Relaxed structures from a DFT study of an O vacancy in a stack of amorphous HfO2 between Ti3AlC(001) electrodes

They can include metastable forms and reference structures, such as a clean host or a free molecule. Learned potentials proposed many of the starting structures, and made any amorphous part.

A periodic cell (Al24C16Hf63O125Ti56, net moment 1.7 μB), relaxed in r2SCAN:
284
Lattice="11.7866 0 0 0 11.7866 0 0.6227 -0.4848 26.7096" pbc="T T T"
Ti 1.812 8.165 0.027
Al 4.422 2.014 0.077
Al 10.445 2.271 0.076
Al 7.545 5.17 0.07
Al 4.575 8.014 0.162
Al 1.723 10.879 0.153
Ti 3.108 3.629 1.84
Ti 0.116 6.65 1.83
Ti 9.031 9.53 1.782
Ti 6.002 0.707 1.879
Ti 8.945 0.683 1.857
C 7.511 2.162 1.946
Ti 0.202 3.711 1.882
Ti 8.997 6.616 1.918
C 7.524 8.085 1.943
C 10.455 11.045 1.919
Ti 0.112 0.744 2.021
C 1.618 2.176 1.985
Ti 9.033 3.618 2.038
Ti 6.076 3.666 1.985
C 4.581 5.109 2.009
C 10.47 5.14 1.97
Ti 3.04 6.51 2.017
Ti 0.177 9.562 2.026
Ti 6.079 9.583 1.987
C 4.554 10.992 1.989
Ti 3.043 0.639 2.092
C 1.63 8.053 2.088
Ti 6.032 6.632 2.17
Ti 3.148 9.469 2.219
Al 10.44 2.187 4.048
Ti 1.641 2.303 4.05
Al 7.543 5.09 4.046
Al 10.451 8.087 4.036
Ti 7.593 8.228 4.036
Ti 10.318 10.999 4.037
Ti 7.479 2.064 4.058
Al 4.565 2.159 4.064
Ti 4.444 5.009 4.088
Al 1.61 5.096 4.092
Ti 10.602 5.178 4.052
Ti 1.512 7.899 4.129
Al 4.57 8.046 4.1
Al 1.575 11.024 4.091
Al 7.513 11.046 4.069
Ti 4.692 11.067 4.096
Ti 6.031 6.585 5.96
Ti 8.98 6.615 6.023
Ti 3.119 9.497 6.031
Ti 3.064 0.69 6.106
Ti 11.835 0.787 6.088
C 1.6 2.177 6.092
Ti 6.036 3.636 6.133
Ti 9.033 3.596 6.121
C 10.45 5.144 6.117
C 7.485 8.073 6.109
Ti 11.894 9.552 6.093
C 10.428 11.045 6.13
C 7.485 2.174 6.157
C 4.563 5.102 6.19
Ti 3.047 6.524 6.196
C 1.609 8.075 6.199
Ti 6.057 9.583 6.234
C 4.534 10.999 6.195
Ti 5.99 0.714 6.302
Ti 8.916 0.684 6.337
Ti 3.154 3.564 6.316
Ti 0.176 3.7 6.293
Ti 8.927 9.589 6.262
Ti 11.934 6.598 6.372
Al 7.51 5.184 7.935
Al 1.548 11.057 7.941
Al 4.622 7.911 7.982
Al 10.355 8.074 8.038
Al 1.747 5.089 8.102
Al 4.484 2.004 8.197
Ti 1.592 2.069 8.153
Al 10.447 2.222 8.193
Ti 10.227 5.193 8.18
Ti 7.482 7.889 8.196
Ti 1.825 8.438 8.216
Al 7.379 11.08 8.23
Ti 7.467 2.395 8.256
Ti 4.901 5.045 8.295
Ti 4.282 10.898 8.316
Ti 10.451 10.899 8.253
O 4.132 1.148 9.919
O 1.666 5.277 9.928
Hf 11.954 6.881 9.949
O 6.736 11.183 9.945
O 10.624 2.568 10.028
O 1.358 2.272 10.074
O 10.701 5.27 10.073
Hf 3.418 6.551 10.229
O 7.437 8.09 10.246
O 4.224 10.087 10.164
O 10.239 10.757 10.226
O 7.342 2.409 10.254
O 4.777 4.96 10.63
O 1.893 8.041 10.585
Hf 6.575 6.144 10.8
Hf 9.353 8.948 10.788
Hf 11.278 0.66 10.85
Hf 0.282 3.92 10.874
O 1.386 11.583 10.934
Hf 5.976 1.02 10.99
Hf 5.975 9.529 11.084
O 5.019 7.542 11.174
Hf 2.505 9.946 11.183
O 8.288 5.202 11.42
O 10.937 7.882 11.424
Hf 2.718 1.594 11.457
Hf 8.652 3.101 11.722
O 9.567 1.31 11.805
O 0.395 5.824 12.007
O 8.11 10.096 12.021
O 4.564 2.427 12.107
O 2.177 3.586 12.159
O 5.447 11.196 12.19
O 10.542 3.929 12.37
Hf 10.048 6.024 12.467
O 8.734 7.633 12.538
O 7.191 1.143 12.632
O 0.807 1.606 12.579
O 3.092 6.323 12.593
O 2.995 -0.052 12.745
Hf 4.142 4.301 12.719
O 3.704 9.215 12.749
O 11.005 11.376 12.675
O 1.14 9.515 12.83
Hf 8.988 -0.148 13.036
O 5.751 5.668 13.03
Hf 1.099 7.482 12.988
O 6.199 8.691 12.951
O 7.549 3.517 13.315
Hf 4.618 7.524 13.478
Hf 1.037 11.456 13.541
O 11.184 7.018 14.013
Hf 7.896 8.73 13.975
Hf 4.583 10.837 13.988
Hf 1.052 3.087 14.07
O 9.565 9.951 14.249
O 9.126 5.539 14.373
Hf 6.777 1.894 14.508
O 2.967 4.011 14.518
O 8.711 1.066 14.608
O 6.836 10.621 14.592
O 5.415 3.529 14.717
Hf 7.033 5.033 14.666
O 4.844 0.98 14.769
O 11.226 2.335 14.786
O 2.03 7.587 14.777
O 2.052 1.57 15.042
O 6.891 7.208 14.988
O 4.631 8.977 15.17
O 2.698 10.739 15.192
O 0.701 4.925 15.299
O 11.963 11.169 15.342
O 4.313 6.522 15.361
Hf 10.641 5.881 15.702
Hf 3.82 2.549 15.81
O 7.938 3.243 15.785
Hf 2.543 5.684 15.91
Hf 9.809 1.992 16.041
Hf 10.574 9.845 15.965
Hf 2.782 8.908 16.114
O 8.559 8.998 16.326
O 6.786 0.945 16.493
Hf 7.509 10.844 16.48
O 9.514 -0.254 16.561
O 10.231 3.992 16.64
O 11.067 7.852 16.644
O 6.593 5.228 16.711
Hf 5.744 7.549 16.694
Hf 1.631 0.118 16.817
O 3.499 4.35 17.012
O 9.171 6.242 17.1
O 1.297 9.836 17.245
O 6.097 9.686 17.287
O 11.494 1.08 17.354
O 1.972 7.095 17.366
O 2.225 2.102 17.455
Hf 8.384 4.393 17.497
O 4.904 2.389 17.623
O 3.595 -0.147 17.681
O 3.876 8.725 17.866
O 8.935 1.961 18.024
O 4.749 6.423 18.029
Hf 9.087 8.018 18.12
O 10.397 9.787 18.128
O 7.114 7.419 18.256
Hf 6.856 1.534 18.399
Hf 5.051 4.431 18.44
Hf 0.431 8.375 18.404
O 7.835 -0.328 18.554
Hf 9.881 0.063 18.62
Hf 0.528 2.476 18.702
Hf 4.828 10.363 18.749
O 6.958 3.533 18.773
O 11.837 4.364 19.013
Hf 3.463 1.501 19.096
O 1.592 0.343 19.172
Hf 3.264 7.114 19.291
O 8.924 4.925 19.404
O 10.67 7.282 19.399
O 5.378 0.535 19.528
O 10.894 1.571 19.824
O 3.506 5.201 19.799
O 1.413 7.45 19.93
O 8.425 8.678 19.944
O 1.971 2.781 20.047
O 12.199 9.722 19.998
O 4.716 3.002 20.129
Hf 10.695 5.333 20.216
O 6.079 5.365 20.196
Hf 6.657 7.463 20.235
O 6.103 9.628 20.189
O 3.475 10.024 20.319
O 9.378 -0.356 20.658
O 4.609 7.658 20.709
O 7.678 2.003 20.869
Hf 7.703 4.226 20.955
Hf 1.732 11.001 20.993
O 3.364 0.911 21.171
Hf 9.606 1.564 21.323
O 8.033 6.378 21.339
Hf 7.932 10.107 21.292
O 9.809 3.677 21.445
Hf 11.562 8.333 21.455
Hf 5.303 1.563 21.631
Hf 4.499 4.803 21.56
O 11.257 6.17 21.921
O 0.747 0.767 22.015
Hf 1.882 2.444 22
Hf 4.713 9.451 21.973
O 6.119 11.376 22.078
O 6.159 3.48 22.267
O 6.76 8.512 22.274
O 9.773 8.874 22.276
O 3.668 3.168 22.538
O 0.592 9.97 22.468
O 0.551 3.794 22.641
O 2.993 5.68 22.588
O 1.182 7.644 22.68
O 3.07 10.567 22.798
O 5.612 6.097 22.871
O 8.271 4.729 23.127
Hf 7.468 6.776 23.234
O 8.314 10.773 23.219
Hf 1.068 5.742 23.406
O 3.874 8.259 23.369
Hf 10.278 3.725 23.625
O 4.926 1.287 23.678
Hf 11.858 0.696 24.001
Hf 1.823 9.074 23.956
Hf 6.788 -0.113 24.177
O 2.069 1.666 24.155
Hf 9.607 9.458 24.233
Hf 7.013 3.659 24.315
Hf 4.034 6.43 24.28
Hf 3.508 -0.091 24.545
O 7.527 1.716 24.554
O 11.289 5.18 24.649
O 8.51 7.761 24.63
O 5.197 10.5 24.552
Hf 3.653 2.986 24.706
O 5.094 4.423 24.69
O 10.592 11.174 24.728
O 2.407 4.652 24.842
O 11.123 2.312 24.938
O 2.092 7.148 24.863
O 1.466 11.022 24.853
O 11.424 8.671 24.994
O 8.958 3.697 25.297
Ti 7.96 7.494 26.548
Ti 11.358 10.541 26.521
Ti 2.104 1.532 26.612
Ti 8.195 1.859 26.552
Ti 10.971 4.645 26.586
Al 11.204 7.71 26.604
Ti 5.098 10.259 26.59
Al 2.205 4.642 26.682
Ti 5.489 4.837 26.65
Al 8.08 10.544 26.665

A periodic cell (Al24C16Hf63O125Ti56, net moment 2.1 μB), relaxed in HSE06:
284
Lattice="11.7866 0 0 0 11.7866 0 0.6227 -0.4848 26.7096" pbc="T T T"
Ti 7.244 2.297 0.025
Al 10.154 2.442 0.004
Al 1.485 5.102 0.02
Ti 1.839 8.101 0.026
Al 4.338 2.098 0.108
Al 1.631 10.872 0.148
Al 7.432 11.07 0.066
Al 7.41 5.129 0.248
Al 4.564 7.987 0.199
Ti 0.05 6.653 1.813
Ti 8.952 9.566 1.766
Ti 0.048 3.696 1.93
Ti 2.967 3.661 1.892
Ti 8.96 6.688 1.942
Ti 5.926 0.715 1.951
Ti 8.925 0.791 1.953
C 1.525 2.184 2.017
C 4.475 5.112 2.044
C 10.363 5.179 1.951
Ti 2.972 6.55 2.031
C 7.464 8.102 1.985
Ti 0.09 9.593 1.992
Ti 5.988 9.568 2.018
C 4.465 11.001 2.017
C 10.373 11.052 2.012
Ti 2.971 0.671 2.095
C 7.415 2.202 2.103
Ti 5.921 3.623 2.127
Ti 8.89 3.703 2.112
C 1.53 8.073 2.092
Ti 11.826 0.741 2.214
Ti 5.984 6.601 2.215
Ti 3.056 9.484 2.203
Ti 10.52 5.229 4.049
Al 10.384 8.116 4.043
Ti 7.527 8.243 4.048
Ti 7.399 2.06 4.149
Al 4.471 2.165 4.11
Al 10.348 2.231 4.103
Ti 1.571 2.334 4.077
Ti 4.338 5.038 4.11
Al 1.512 5.118 4.087
Al 7.47 5.115 4.092
Ti 1.43 7.918 4.124
Al 4.494 8.063 4.099
Al 1.513 11.022 4.108
Ti 10.224 11.002 4.088
Ti 4.614 11.074 4.104
Al 7.428 11.052 4.098
Ti 5.964 6.598 5.942
Ti 8.923 6.648 6.022
Ti 3.03 9.526 6.014
Ti 2.999 0.72 6.115
Ti 11.773 0.801 6.076
C 1.527 2.203 6.101
Ti 5.944 3.638 6.147
Ti 8.944 3.627 6.148
C 10.378 5.172 6.104
C 7.414 8.102 6.098
Ti 11.813 9.558 6.102
C 10.358 11.067 6.147
C 7.403 2.189 6.207
C 4.486 5.121 6.187
Ti 2.973 6.546 6.181
C 1.538 8.094 6.183
Ti 5.965 9.594 6.249
C 4.45 11.011 6.185
Ti 5.92 0.707 6.326
Ti 3.073 3.588 6.332
Ti 11.872 3.712 6.301
Ti 8.844 9.624 6.299
Ti 8.853 0.719 6.378
Ti 11.871 6.612 6.361
Al 7.444 5.22 7.902
Al 4.561 7.91 7.943
Al 1.468 11.085 7.924
Al 10.29 8.091 8.018
Ti 1.511 2.092 8.14
Al 1.678 5.12 8.072
Al 4.419 2.005 8.195
Al 10.387 2.248 8.191
Ti 10.175 5.222 8.157
Ti 7.407 7.911 8.16
Ti 1.779 8.474 8.183
Al 7.312 11.093 8.221
Ti 7.396 2.428 8.277
Ti 4.832 5.047 8.271
Ti 4.199 10.89 8.307
Ti 10.376 10.948 8.26
O 4.091 1.132 9.92
O 1.627 5.312 9.892
Hf 11.913 6.918 9.914
O 6.707 11.196 9.945
O 10.557 2.597 10.04
O 10.658 5.304 10.041
O 1.298 2.277 10.064
O 4.179 10.075 10.129
Hf 3.374 6.595 10.169
O 7.395 8.093 10.206
O 10.196 10.776 10.226
O 7.313 2.426 10.265
O 4.715 4.97 10.569
O 1.846 8.072 10.566
Hf 6.545 6.159 10.747
Hf 9.317 8.956 10.748
Hf 11.236 0.674 10.847
Hf 12.037 3.959 10.832
O 1.344 -0.186 10.917
Hf 5.944 1.03 10.988
Hf 5.931 9.537 11.035
O 4.991 7.533 11.142
Hf 2.471 9.967 11.168
Hf 2.673 1.586 11.433
O 8.254 5.231 11.4
O 10.905 7.915 11.391
Hf 8.683 3.144 11.657
O 9.533 1.328 11.819
O 0.371 5.871 11.952
O 8.096 10.088 12.011
O 4.504 2.449 12.078
O 2.11 3.609 12.121
O 5.396 11.185 12.15
O 10.538 3.971 12.338
Hf 10.04 6.061 12.432
O 8.715 7.644 12.481
O 7.144 1.089 12.647
O 0.81 1.601 12.593
Hf 4.059 4.354 12.572
O 3.058 6.341 12.552
O 2.959 -0.066 12.722
O 3.669 9.202 12.72
O 10.981 11.399 12.678
O 1.115 9.532 12.812
O 6.171 8.699 12.892
Hf 8.952 -0.143 13.025
O 5.7 5.641 12.995
Hf 1.112 7.502 12.953
O 7.575 3.49 13.278
Hf 4.612 7.535 13.449
Hf 1.011 11.46 13.535
Hf 7.871 8.745 13.903
O 11.188 7.04 13.975
Hf 4.567 10.839 13.961
Hf 1.079 3.083 14.065
O 9.137 5.561 14.341
O 9.536 9.957 14.257
Hf 6.794 1.887 14.5
O 3.014 4.021 14.468
O 8.717 1.042 14.623
Hf 7.04 5.027 14.576
O 6.849 10.609 14.552
O 4.859 0.971 14.743
O 2.047 7.594 14.746
O 11.257 2.333 14.792
O 5.492 3.503 14.804
O 6.879 7.228 14.905
O 2.088 1.588 15.03
O 4.648 8.992 15.119
O 2.727 10.736 15.201
O 0.732 4.941 15.259
O 4.323 6.556 15.348
O 12.004 11.125 15.361
Hf 10.676 5.907 15.653
Hf 3.865 2.555 15.77
O 7.989 3.235 15.768
Hf 2.575 5.684 15.869
Hf 9.825 2.004 16.031
Hf 10.581 9.821 15.951
Hf 2.841 8.882 16.104
O 8.606 8.998 16.368
Hf 7.564 10.849 16.42
O 6.798 0.934 16.479
O 9.566 -0.259 16.555
O 10.254 4.03 16.598
O 6.676 5.312 16.61
O 11.141 7.866 16.629
Hf 5.813 7.507 16.679
Hf 1.689 0.082 16.815
O 3.486 4.326 16.986
O 9.225 6.297 17.052
O 6.172 9.668 17.232
O 2.031 7.103 17.331
O 1.403 9.822 17.291
O 11.532 1.06 17.376
Hf 8.411 4.464 17.4
O 2.262 2.053 17.456
O 4.923 2.384 17.622
O 3.673 -0.189 17.688
O 3.99 8.687 17.836
O 8.976 1.94 18.013
O 4.772 6.361 17.973
Hf 9.12 8.017 18.142
O 10.46 9.782 18.144
O 7.142 7.416 18.293
Hf 6.909 1.514 18.375
Hf 5.007 4.399 18.438
Hf 0.488 8.37 18.4
O 7.873 11.444 18.495
Hf 9.905 0.049 18.603
Hf 0.577 2.433 18.72
O 6.992 3.559 18.695
Hf 4.957 10.333 18.72
Hf 3.522 1.453 19.066
O 11.812 4.297 19.084
O 1.659 0.291 19.155
O 8.938 4.992 19.313
Hf 3.346 7.118 19.255
O 10.739 7.27 19.397
O 5.446 0.51 19.51
O 10.909 1.552 19.838
O 3.533 5.189 19.803
O 1.499 7.443 19.876
O 2.039 2.731 20.032
O 8.512 8.562 20.025
O 4.788 2.98 20.122
O 6.073 5.349 20.144
O 0.481 9.685 20.084
Hf 10.68 5.338 20.223
O 6.219 9.596 20.204
Hf 6.744 7.392 20.304
O 3.59 9.993 20.276
O 9.361 -0.35 20.68
O 7.667 1.956 20.743
Hf 7.65 4.114 20.683
O 4.696 7.64 20.678
Hf 1.865 10.978 20.942
O 3.438 0.874 21.137
Hf 9.62 1.569 21.308
O 9.689 3.701 21.413
O 8.05 6.128 21.445
Hf 8.053 10.008 21.398
Hf 11.624 8.326 21.5
Hf 5.349 1.517 21.602
Hf 4.521 4.772 21.568
O 0.8 0.719 21.856
O 11.303 6.207 21.914
Hf 4.838 9.465 21.927
Hf 1.889 2.425 22.003
O 6.187 11.319 22.098
O 6.259 3.481 22.227
O 6.857 8.395 22.271
O 9.846 8.884 22.302
O 3.709 3.128 22.522
O 0.584 3.843 22.616
O 1.36 7.678 22.576
O 0.686 10.07 22.622
O 3.07 5.633 22.663
O 5.661 6.025 22.841
O 3.215 10.546 22.768
Hf 7.499 6.628 23.321
O 8.323 10.632 23.342
Hf 1.131 5.8 23.434
O 4.037 8.252 23.363
Hf 10.395 3.868 23.538
O 5.106 1.32 23.667
O 8.401 4.65 23.653
Hf 12.157 0.139 23.808
O 2.188 1.498 23.909
Hf 2.106 8.979 23.909
Hf 6.87 -0.103 24.211
Hf 6.858 3.522 24.297
Hf 4.178 6.436 24.304
Hf 9.696 9.26 24.336
Hf 3.672 -0.018 24.638
O 7.664 1.744 24.635
O 11.309 5.325 24.615
O 5.284 10.513 24.617
Hf 3.552 2.986 24.733
O 4.997 4.42 24.667
O 8.44 7.68 24.708
O 10.691 10.95 24.682
O 2.217 7.071 24.814
O 11.388 8.265 24.794
O 2.228 4.504 24.882
O 1.785 10.821 24.931
O 10.376 3.061 25.299
O 11.978 0.992 25.703
Ti 10.938 4.662 26.541
Ti 7.912 7.479 26.614
Al 11.227 7.752 26.556
Ti 1.809 1.537 26.689
Ti 5.388 4.727 26.696
Ti 5.199 10.306 26.651
Ti 11.157 10.981 26.68

A periodic cell (Al24C16Hf63O125Ti56, net moment 2.3 μB), relaxed in HSE06:
284
Lattice="11.7866 0 0 0 11.7866 0 0.6227 -0.4848 26.7096" pbc="T T T"
Ti 1.347 2.054 0.03
Al 10.259 2.482 0.015
Ti 4.696 10.88 -0.001
Al 4.403 2.101 0.12
Al 1.573 5.089 0.068
Ti 1.804 8.035 0.082
Al 7.496 11.096 0.065
Al 7.475 5.164 0.205
Al 4.601 8.028 0.179
Al 1.695 10.915 0.321
Ti 0.116 6.659 1.83
Ti 8.998 9.593 1.834
Ti 3.045 3.667 1.94
Ti 5.989 0.753 1.992
Ti 8.976 0.797 1.957
Ti 0.122 3.719 1.958
C 10.423 5.197 2.013
Ti 3.04 6.567 2.026
Ti 9.018 6.703 1.95
C 7.516 8.12 1.985
Ti 0.128 9.598 2.046
Ti 6.061 9.6 2.023
C 10.421 11.073 2.013
C 1.587 2.204 2.067
C 7.486 2.224 2.079
Ti 6.006 3.661 2.128
Ti 8.968 3.712 2.07
C 4.545 5.127 2.06
C 1.591 8.094 2.136
C 4.54 11.024 2.067
Ti 3.049 0.696 2.151
Ti 0.091 0.754 2.231
Ti 6.034 6.634 2.196
Ti 3.128 9.501 2.179
Ti 7.475 2.092 4.143
Al 4.532 2.192 4.13
Al 10.398 2.253 4.114
Ti 1.611 2.363 4.107
Al 1.573 5.145 4.115
Ti 4.403 5.077 4.124
Al 7.532 5.135 4.092
Ti 10.577 5.229 4.081
Al 4.542 8.087 4.113
Al 10.435 8.126 4.071
Ti 7.557 8.251 4.057
Al 1.57 11.038 4.13
Ti 10.285 11.044 4.102
Ti 4.667 11.083 4.141
Al 7.487 11.073 4.114
Ti 1.505 7.937 4.157
Ti 6.01 6.618 5.96
Ti 8.964 6.658 6.037
Ti 3.039 0.735 6.122
Ti 11.816 0.825 6.103
C 1.574 2.221 6.122
Ti 6.003 3.667 6.138
C 10.425 5.189 6.132
C 7.462 8.119 6.109
Ti 3.081 9.542 6.052
Ti 11.865 9.579 6.115
C 7.45 2.211 6.209
Ti 8.999 3.638 6.169
C 4.535 5.138 6.204
Ti 3.025 6.567 6.215
C 1.586 8.112 6.213
C 4.498 11.031 6.218
C 10.404 11.084 6.162
Ti 5.966 0.736 6.329
Ti 3.123 3.606 6.337
Ti 11.921 3.729 6.329
Ti 6.01 9.609 6.267
Ti 8.893 9.64 6.299
Ti 8.897 0.737 6.395
Ti 11.919 6.628 6.388
Al 7.481 5.229 7.918
Al 1.505 11.102 7.94
Al 4.612 7.921 7.972
Al 10.328 8.11 8.027
Al 1.721 5.129 8.088
Al 4.458 2.028 8.197
Ti 1.558 2.106 8.155
Al 10.422 2.267 8.21
Ti 10.209 5.239 8.179
Ti 7.452 7.923 8.17
Ti 1.813 8.493 8.21
Al 7.355 11.106 8.223
Ti 7.42 2.439 8.283
Ti 4.87 5.048 8.289
Ti 4.229 10.928 8.336
Ti 10.405 10.96 8.275
O 4.085 1.112 9.916
O 1.651 5.32 9.906
Hf 11.941 6.931 9.921
O 6.696 11.21 9.927
O 1.309 2.291 10.069
O 10.563 2.628 10.07
O 10.673 5.324 10.073
O 4.173 10.055 10.135
Hf 3.4 6.585 10.19
O 7.415 8.093 10.211
O 10.199 10.79 10.237
O 7.333 2.427 10.272
O 4.733 4.97 10.593
O 1.87 8.072 10.588
Hf 0.285 3.975 10.842
Hf 6.549 6.159 10.754
Hf 9.328 8.969 10.75
O 1.331 -0.18 10.919
Hf 11.229 0.693 10.864
Hf 5.941 1.041 10.982
Hf 5.947 9.543 11.01
O 5.006 7.541 11.156
Hf 2.47 9.978 11.182
Hf 2.674 1.589 11.433
O 8.281 5.256 11.404
O 10.911 7.919 11.393
Hf 8.731 3.184 11.618
O 9.505 1.341 11.817
O 0.402 5.891 11.96
O 8.08 10.1 11.993
O 4.513 2.436 12.068
O 2.133 3.601 12.133
O 5.358 11.179 12.125
O 10.588 3.987 12.372
Hf 10.061 6.087 12.416
O 8.72 7.663 12.488
O 0.785 1.614 12.574
O 3.084 6.326 12.585
O 2.942 -0.069 12.723
O 7.1 1.046 12.66
Hf 4.097 4.323 12.65
O 10.96 11.418 12.685
O 3.625 9.178 12.755
O 1.09 9.545 12.814
O 6.147 8.749 12.888
Hf 8.923 -0.129 13.017
O 5.733 5.653 12.963
Hf 1.13 7.516 12.96
O 7.588 3.471 13.237
Hf 4.631 7.53 13.45
Hf 0.991 11.471 13.534
Hf 7.847 8.754 13.894
Hf 4.56 10.825 13.946
Hf 1.023 3.092 14.049
O 11.184 7.047 13.972
O 9.502 9.967 14.239
O 9.116 5.576 14.324
Hf 6.753 1.89 14.473
O 2.95 4.009 14.487
Hf 7.051 5.027 14.527
O 6.801 10.62 14.549
O 8.679 1.055 14.614
O 4.816 0.976 14.74
O 5.415 3.526 14.671
O 11.226 2.309 14.798
O 1.996 7.588 14.779
O 6.819 7.235 14.859
O 2.042 1.575 15.009
O 4.629 8.978 15.131
O 2.707 10.735 15.201
O 0.686 4.936 15.267
O 4.283 6.539 15.34
O 11.971 11.111 15.352
Hf 10.645 5.913 15.641
O 7.916 3.247 15.741
Hf 3.804 2.539 15.755
Hf 2.531 5.682 15.873
Hf 10.537 9.814 15.927
Hf 9.778 2.006 16.024
Hf 2.817 8.885 16.098
O 8.55 8.98 16.333
Hf 7.509 10.844 16.417
O 9.516 -0.271 16.533
O 6.756 0.937 16.463
O 10.187 4.03 16.569
O 6.651 5.34 16.552
O 11.097 7.862 16.62
Hf 5.778 7.481 16.662
Hf 1.645 0.072 16.794
O 3.438 4.313 16.986
O 9.194 6.297 17.048
O 6.125 9.661 17.237
O 1.364 9.816 17.273
O 11.482 1.044 17.361
O 2.223 2.035 17.436
Hf 8.349 4.473 17.374
O 1.989 7.088 17.355
O 4.869 2.372 17.61
O 3.612 -0.208 17.697
O 3.94 8.676 17.843
O 8.925 1.937 18.003
O 4.728 6.344 17.968
Hf 9.071 8.013 18.127
O 10.389 9.763 18.109
O 7.097 7.405 18.288
Hf 6.856 1.511 18.363
Hf 0.448 8.375 18.375
Hf 4.931 4.383 18.45
O 7.821 11.441 18.475
Hf 9.857 0.024 18.575
Hf 0.539 2.39 18.719
O 6.927 3.566 18.664
Hf 4.904 10.317 18.721
Hf 3.48 1.432 19.057
O 11.753 4.251 19.062
O 1.591 0.318 19.166
O 8.866 4.993 19.293
Hf 3.297 7.108 19.253
O 10.705 7.257 19.411
O 5.391 0.499 19.502
O 10.854 1.513 19.826
O 3.486 5.186 19.82
O 1.449 7.459 19.903
O 2.011 2.735 20.017
O 8.469 8.549 20.017
O 12.181 9.698 19.988
O 4.753 2.974 20.125
O 6.02 5.351 20.137
Hf 10.619 5.311 20.181
O 6.177 9.601 20.203
Hf 6.699 7.387 20.306
O 3.525 10.005 20.285
O 9.294 -0.371 20.639
O 7.567 1.937 20.709
Hf 7.584 4.112 20.661
O 4.653 7.648 20.661
Hf 1.77 10.974 20.966
O 3.391 0.878 21.143
Hf 9.539 1.542 21.26
O 9.614 3.658 21.36
O 7.989 6.122 21.447
Hf 11.605 8.267 21.419
Hf 8.015 9.992 21.395
Hf 5.334 1.528 21.609
Hf 4.506 4.782 21.584
Hf 4.789 9.491 21.912
O 0.737 0.707 21.992
Hf 1.956 2.35 21.974
O 11.176 5.94 21.979
O 6.124 11.312 22.106
O 6.249 3.489 22.233
O 6.82 8.406 22.272
O 9.849 8.875 22.284
O 0.744 9.84 22.397
O 3.724 3.118 22.533
O 1.186 7.478 22.612
O 0.603 3.701 22.682
O 3.047 5.614 22.673
O 5.637 6.051 22.846
O 3.155 10.579 22.757
Hf 7.49 6.673 23.339
O 3.961 8.249 23.314
O 8.295 10.671 23.319
Hf 10.363 3.905 23.404
Hf 1.129 5.682 23.501
O 8.412 4.676 23.639
O 5.056 1.313 23.673
Hf 2.02 8.971 23.731
Hf 11.639 0.953 23.901
O 2.129 1.532 23.994
Hf 6.819 -0.09 24.213
Hf 6.881 3.551 24.319
Hf 4.15 6.427 24.31
Hf 9.74 9.368 24.296
O 7.675 1.741 24.549
O 10.757 11.127 24.495
Hf 3.582 -0.056 24.657
Hf 3.6 2.964 24.746
O 5.015 4.436 24.672
O 11.272 5.225 24.665
O 8.49 7.762 24.674
O 5.216 10.524 24.656
O 2.206 7.143 24.849
O 10.712 2.558 24.859
O 2.321 4.567 24.918
O 11.427 8.457 24.892
O 2.12 10.362 25.189
O 12.147 0.855 25.911
Ti 10.995 4.815 26.618
Ti 7.975 7.529 26.613
Al 11.258 7.829 26.625
Ti 11.237 10.941 26.648
Ti 7.915 1.848 26.692
Ti 5.437 4.738 26.701
